Relaxed surfaces of GaAlP2 (I-42d)

Miller indices refer to the conventional cell with roughly a = 5.5 Å, c = 10.9 Å. A slab's termination, or an adsorbate's site, needn't be the most stable one. Unless it was free, the lattice is the bulk crystal's, which may come from another functional.

A (110) slab (6 Al, 6 Ga and 12 P atoms), relaxed in r2SCAN:
24
Lattice="6.6952 0 0 -2.2338 6.3115 0 0 0 23.6045" pbc="T T F"
P -0.035 2.395 6.786
P 2.183 5.552 6.785
Al 6.451 0.172 7.404
Ga 1.989 3.33 7.398
Al -1.035 3.097 8.808
Ga 1.191 6.258 8.821
P 3.426 2.312 8.918
P -1.039 5.465 8.925
P 0.056 2.327 10.799
P 2.289 5.48 10.804
Al 2.3 3.107 10.869
Ga -2.167 6.264 10.874
Ga -1.05 3.109 12.73
Al 1.183 6.263 12.736
P 3.406 2.324 12.8
P -1.061 5.482 12.805
P 0.078 2.309 14.679
P 2.309 5.468 14.686
Ga 2.308 3.103 14.784
Al -2.152 6.253 14.797
Ga 3.106 0.174 16.206
Al 5.334 3.327 16.2
P 3.3 2.396 16.819
P -1.152 5.551 16.818

A (102) slab (12 Al, 12 Ga and 24 P atoms), relaxed in r2SCAN:
48
Lattice="5.4653 0 0 0 15.4609 0 0 0 23.6062" pbc="T T F"
P 4.041 1.924 6.784
P 4.043 5.798 6.778
P 4.059 9.672 6.786
P 4.059 13.528 6.791
Ga 5.169 0.003 7.407
Al 5.163 3.865 7.385
Al 5.166 7.727 7.393
Ga 5.172 11.598 7.416
Ga 2.825 1.936 8.822
Ga 2.83 5.797 8.817
Al 2.834 9.661 8.806
Al 2.827 13.53 8.813
P 1.461 0.004 8.929
P 1.457 3.867 8.915
P 1.464 7.729 8.915
P 1.468 11.595 8.93
P 4.168 1.934 10.809
P 4.172 5.799 10.804
P 4.169 9.664 10.797
P 4.167 13.53 10.801
Al 0.082 0.001 10.877
Al 0.084 3.866 10.869
Ga 0.082 7.733 10.866
Ga 0.079 11.597 10.875
Ga 2.815 1.934 12.74
Al 2.817 5.801 12.737
Al 2.815 9.666 12.73
Ga 2.812 13.53 12.731
P 1.436 0.002 12.809
P 1.439 3.868 12.802
P 1.436 7.732 12.798
P 1.434 11.598 12.805
P 4.197 1.938 14.691
P 4.189 5.8 14.691
P 4.194 9.663 14.677
P 4.2 13.532 14.676
Al 0.101 0.005 14.8
Ga 0.098 3.869 14.789
Ga 0.092 7.73 14.784
Al 0.094 11.597 14.793
Al 2.433 1.94 16.214
Al 2.43 5.802 16.222
Ga 2.437 9.664 16.199
Ga 2.439 13.529 16.19
P 1.31 3.868 16.828
P 1.308 7.743 16.822
P 1.326 11.599 16.815
P 1.326 15.456 16.82

A (211) slab (10 Al, 10 Ga and 20 P atoms), relaxed in r2SCAN with the first 16 atoms held:
40
Lattice="6.6952 0 0 0.0032 10.2257 0 0 0 25.5702" pbc="T T F"
Ga 4.465 1.461 10.548
P 2.234 2.19 10.847
Al 3.351 8.035 11.144
P 1.118 8.766 11.444
Al 2.234 4.383 11.741
P 0.001 5.115 12.038
Ga 1.117 0.731 12.337
P 5.582 1.461 12.633
Ga 0.003 7.305 12.933
P 4.468 8.033 13.232
Al 5.581 3.653 13.53
P 3.349 4.384 13.83
Al 4.465 0.001 14.126
P 2.232 0.733 14.423
Ga 3.351 6.574 14.722
P 1.12 7.304 15.018
P 2.07 3.692 7.08
Al 3.937 2.502 7.605
P 0.984 10.194 7.678
Ga 3.225 0.129 7.946
P 6.58 6.602 8.285
Ga 1.887 5.514 8.453
Al 1.092 2.128 8.628
P 5.622 2.972 9.119
Al 0.09 8.733 9.273
P 4.523 9.459 9.688
Ga 5.619 5.208 9.889
P 3.361 5.85 10.257
Ga 2.261 2.904 15.364
P 0.037 3.707 15.695
Al 1.144 9.438 15.995
P 5.541 0.046 16.309
Al 0.19 5.926 16.608
Ga 5.202 2.339 16.774
P 4.646 6.568 16.773
Ga 4.071 8.733 17.298
P 3.147 2.896 17.616
Al 3.095 5.226 17.795
P 1.976 8.775 18.197
P 1.397 6.606 18.561

A (103) slab (16 Al, 16 Ga and 32 P atoms), relaxed in r2SCAN:
64
Lattice="5.4653 0 0 0 19.7076 0 0 0 26.0694" pbc="T T F"
P 1.044 2.674 7.415
P 4.888 8.008 7.409
P 4.213 12.288 7.588
Ga 1.81 0.424 7.938
Ga 5.383 10.285 7.964
P 4.22 16.286 8.19
Al 2.051 4.516 8.335
Al 5.293 14.222 8.449
P 1.079 6.785 8.532
Al 0.049 18.233 8.787
Al 2.992 8.206 8.994
P 3.958 0.368 9.064
Ga 5.215 2.365 9.361
P 1.695 10.165 9.41
Ga 2.971 12.13 9.615
P 3.893 4.335 9.877
P 1.587 14.016 9.984
Ga 2.959 15.988 10.193
Ga 5.383 6.13 10.532
P 1.453 17.794 10.669
Al 2.715 0.033 11.044
P 4.116 7.991 11.026
P 1.24 1.947 11.295
Al 0.159 9.84 11.27
P 4.272 11.76 11.573
Al 2.62 3.793 11.829
Al 0.203 13.653 11.93
P 4.237 15.531 12.197
P 1.313 5.683 12.374
Ga 0.142 17.407 12.585
Ga 2.704 7.561 12.848
P 4.167 19.318 12.872
Ga 5.436 1.542 13.221
P 1.435 9.493 13.198
Ga 2.874 11.404 13.484
P 4.046 3.421 13.695
P 1.505 13.28 13.872
Al 2.936 15.158 14.14
Al 5.353 5.311 14.24
P 1.54 17.051 14.496
P 3.973 7.157 14.774
Al 2.891 18.971 14.799
P 1.384 1.112 15.044
Al 5.448 9.071 15.026
P 4.186 11.017 15.4
Ga 2.651 2.973 15.538
Ga 0.226 12.823 15.876
P 4.32 14.795 16.085
P 1.161 4.768 16.192
Ga 0.239 16.681 16.454
Ga 2.482 6.738 16.709
P 4.428 18.646 16.659
P 1.225 8.735 17.005
Al 0.259 0.897 17.075
Al 2.782 10.578 17.282
P 3.812 2.318 17.538
Al 2.561 14.59 17.62
Al 4.783 4.587 17.735
P 1.487 12.525 17.879
Ga 4.543 8.68 18.131
Ga 2.65 18.526 18.106
P 1.481 16.523 18.481
P 2.155 1.096 18.66
P 3.777 6.429 18.655
